Relaxed point defects in Li3AlHfO5 (Cm)

Each is one defect in a periodic cell, named by the atoms that it adds and removes. Nearby atoms may have rearranged, and its site needn't be the most stable one. Unless it was free, the lattice is the bulk crystal's, which may come from another functional.

One O vacancy (Al10Hf10Li30O49), relaxed in r2SCAN:
99
Lattice="8.8354 2.0151 -4.8696 0.987 -4.0303 9.7396 -3.1839 -16.121 14.6093" pbc="T T T"
O 8.551 0.005 -1.753
Li 6.736 -0.005 -0.879
Hf 4.794 -2.033 0.111
O 7.657 -4.035 1.12
O 2.991 -2.013 1.112
Li 7.796 -2.012 1.433
O 5.912 -2.024 1.939
Al 6.029 -4.027 2.102
Al 1.365 -2.021 2.096
Li 4.017 -2.016 2.91
O 4.382 -4.038 3.129
O 9.053 -1.982 3.143
O 6.92 -4.031 3.728
O 2.25 -2.01 3.72
Li 7.241 -6.046 4.009
Li 2.568 -4.031 3.994
Li 7.243 -2.003 4.015
Hf 5.296 -8.06 4.99
Hf 0.623 -6.042 4.988
Hf 5.292 -4.029 4.98
O 5.497 -6.043 5.34
O 0.82 -4.027 5.332
O 3.492 -8.057 6
O 8.155 -6.043 5.99
O 3.493 -4.028 5.991
Li 3.633 -6.04 6.321
Li 8.309 -4.011 6.292
O 6.412 -8.069 6.828
O 1.747 -6.031 6.825
O 6.424 -4.02 6.809
Al 6.526 -10.099 6.983
Al 1.869 -8.054 6.989
Al 6.531 -6.04 6.982
Al 1.864 -4.007 6.982
Li 4.531 -8.07 7.807
Li -0.135 -6.03 7.805
Li 4.528 -4.025 7.791
O 4.881 -10.11 8.013
O 0.217 -8.057 8.003
O 4.875 -6.036 8
O 2.756 -8.059 8.611
O 7.414 -6.049 8.605
O 2.749 -3.984 8.614
Li 3.068 -10.084 8.883
Li 7.71 -8.081 8.879
Li 3.048 -6.024 8.883
Hf 1.112 -12.087 9.845
Hf 5.787 -10.155 9.862
Hf 1.121 -8.045 9.855
O 1.317 -10.071 10.203
O 5.981 -8.09 10.199
O 1.32 -6.016 10.198
O 3.99 -14.068 10.856
O -0.686 -12.091 10.859
O 3.988 -10.109 10.859
Li -0.543 -10.076 11.181
Li 4.132 -8.081 11.157
Li 4.093 -12.089 11.257
O 2.223 -12.087 11.687
O 6.901 -10.101 11.677
O 2.246 -8.062 11.679
Al 7.015 -12.086 11.841
Al 2.356 -14.1 11.85
Al 2.347 -10.084 11.851
Li 5.015 -14.095 12.659
Li 0.352 -12.093 12.654
Li 5.009 -10.081 12.661
Li 0.341 -8.065 12.657
O 0.718 -14.106 12.871
O 5.354 -12.086 12.893
O 0.699 -10.078 12.876
O 3.252 -14.101 13.471
O -1.424 -12.135 13.484
O 3.238 -10.074 13.473
Li -1.031 -14.104 13.74
Li 3.567 -12.084 13.791
Hf -3.046 -16.039 14.731
Hf 1.63 -14.106 14.727
O 1.811 -16.128 15.067
O 6.47 -14.107 15.075
O 1.825 -12.086 15.079
O 4.47 -16.125 15.72
O -0.174 -14.101 15.722
Li -0.047 -16.115 16.033
Li -0.043 -12.093 16.047
Li 4.618 -14.108 16.051
O -1.934 -16.09 16.545
O 2.739 -14.108 16.555
Al 2.842 -16.125 16.712
Li 5.486 -16.123 17.52
Li 0.84 -14.103 17.526
O 1.188 -16.122 17.734
O 3.72 -16.124 18.332
O -0.931 -14.103 18.34
Li -0.618 -16.119 18.604
Hf -2.566 -18.135 19.58
O 2.307 -18.134 19.941
Li 0.45 -18.136 20.902
O -1.429 -18.137 21.391
